Relaxed structures: C6N4

Biaxial strain was applied to C6N4 in the (010) plane. Positive strain is tensile. The atoms and the rest of the lattice relaxed, so that the only stress is the imposed one.

C6N4 (P21/c), relaxed in r2SCAN+D3(BJ) (VASP):
{"group": "P2_1/c", "cell": {"a": 6.848, "b": 5.97, "c": 9.377, "beta": 129.35}, "sites": [["C", "4e", 0.0764, 0.7459, 0.4279], ["C", "4e", 0.0953, 0.5412, 0.0025], ["C", "4e", 0.3195, 0.0834, 0.5833], ["N", "4e", 0.0609, 0.5717, 0.367], ["N", "4e", 0.4967, 0.6846, 0.8503]]}

C6N4 (P21/c), relaxed in rev-vdW-DF2 (Quantum ESPRESSO):
{"group": "P2_1/c", "cell": {"a": 6.846, "b": 6.008, "c": 9.387, "beta": 128.73}, "sites": [["C", "4e", 0.0792, 0.7468, 0.4288], ["C", "4e", 0.0961, 0.541, 0.0028], ["C", "4e", 0.3195, 0.0837, 0.584], ["N", "4e", 0.0651, 0.5726, 0.3681], ["N", "4e", 0.4967, 0.6854, 0.849]]}

C6N4 (P21/c), -0.8% biaxial strain in the (010) plane, relaxed in r2SCAN+D3(BJ) (VASP):
{"group": "P2_1/c", "cell": {"a": 6.799, "b": 6.016, "c": 9.308, "beta": 129.48}, "sites": [["C", "4e", 0.0769, 0.7472, 0.4281], ["C", "4e", 0.0959, 0.5409, 0.0024], ["C", "4e", 0.3209, 0.0839, 0.5828], ["N", "4e", 0.0608, 0.5738, 0.3673], ["N", "4e", 0.495, 0.6861, 0.8509]]}

C6N4 (P21/c), -0.8% biaxial strain in the (010) plane, relaxed in rev-vdW-DF2 (Quantum ESPRESSO):
{"group": "P2_1/c", "cell": {"a": 6.79, "b": 6.049, "c": 9.309, "beta": 128.71}, "sites": [["C", "4e", 0.0802, 0.7479, 0.4291], ["C", "4e", 0.0969, 0.5408, 0.0028], ["C", "4e", 0.3213, 0.0839, 0.5839], ["N", "4e", 0.0658, 0.5743, 0.3686], ["N", "4e", 0.4947, 0.6865, 0.8491]]}

C6N4 (P21/c), +0.8% biaxial strain in the (010) plane, relaxed in r2SCAN+D3(BJ) (VASP):
{"group": "P2_1/c", "cell": {"a": 6.909, "b": 5.933, "c": 9.458, "beta": 129.48}, "sites": [["C", "4e", 0.075, 0.7449, 0.4274], ["C", "4e", 0.0944, 0.5414, 0.0024], ["C", "4e", 0.3176, 0.0833, 0.5831], ["N", "4e", 0.0594, 0.5702, 0.3662], ["N", "4e", 0.4991, 0.6839, 0.8504]]}

C6N4 (P21/c), +0.8% biaxial strain in the (010) plane, relaxed in rev-vdW-DF2 (Quantum ESPRESSO):
{"group": "P2_1/c", "cell": {"a": 6.899, "b": 5.968, "c": 9.459, "beta": 128.71}, "sites": [["C", "4e", 0.0785, 0.7458, 0.4285], ["C", "4e", 0.0954, 0.5412, 0.0028], ["C", "4e", 0.3179, 0.0835, 0.5841], ["N", "4e", 0.0649, 0.571, 0.3678], ["N", "4e", 0.4987, 0.6843, 0.8488]]}

C6N4 (P21/c), +1.6% biaxial strain in the (010) plane, relaxed in r2SCAN+D3(BJ) (VASP):
{"group": "P2_1/c", "cell": {"a": 6.964, "b": 5.895, "c": 9.533, "beta": 129.48}, "sites": [["C", "4e", 0.074, 0.7438, 0.4271], ["C", "4e", 0.0937, 0.5416, 0.0023], ["C", "4e", 0.3158, 0.083, 0.5832], ["N", "4e", 0.0584, 0.5685, 0.3657], ["N", "4e", 0.4987, 0.1829, 0.6497]]}

C6N4 (P21/c), +1.6% biaxial strain in the (010) plane, relaxed in rev-vdW-DF2 (Quantum ESPRESSO):
{"group": "P2_1/c", "cell": {"a": 6.954, "b": 5.932, "c": 9.534, "beta": 128.71}, "sites": [["C", "4e", 0.0774, 0.7447, 0.4282], ["C", "4e", 0.0947, 0.5414, 0.0028], ["C", "4e", 0.3161, 0.0831, 0.5841], ["N", "4e", 0.0642, 0.5694, 0.3674], ["N", "4e", 0.499, 0.1831, 0.651]]}

C6N4 (P21/c), +1.6% biaxial strain in the (010) plane, other dimensions held, relaxed in r2SCAN+D3(BJ) (VASP):
{"group": "P2_1/c", "cell": {"a": 6.964, "b": 5.975, "c": 9.533, "beta": 129.48}, "sites": [["C", "4e", 0.0739, 0.7471, 0.4271], ["C", "4e", 0.0937, 0.5411, 0.0024], ["C", "4e", 0.3157, 0.0823, 0.5833], ["N", "4e", 0.0577, 0.5741, 0.3655], ["N", "4e", 0.498, 0.182, 0.6501]]}

C6N4 (P21/c), +1.6% biaxial strain in the (010) plane, other dimensions held, relaxed in rev-vdW-DF2 (Quantum ESPRESSO):
{"group": "P2_1/c", "cell": {"a": 6.954, "b": 6.007, "c": 9.534, "beta": 128.71}, "sites": [["C", "4e", 0.0775, 0.7478, 0.4283], ["C", "4e", 0.0948, 0.5409, 0.0028], ["C", "4e", 0.3159, 0.0826, 0.5842], ["N", "4e", 0.0636, 0.5747, 0.3672], ["N", "4e", 0.4982, 0.1824, 0.6513]]}
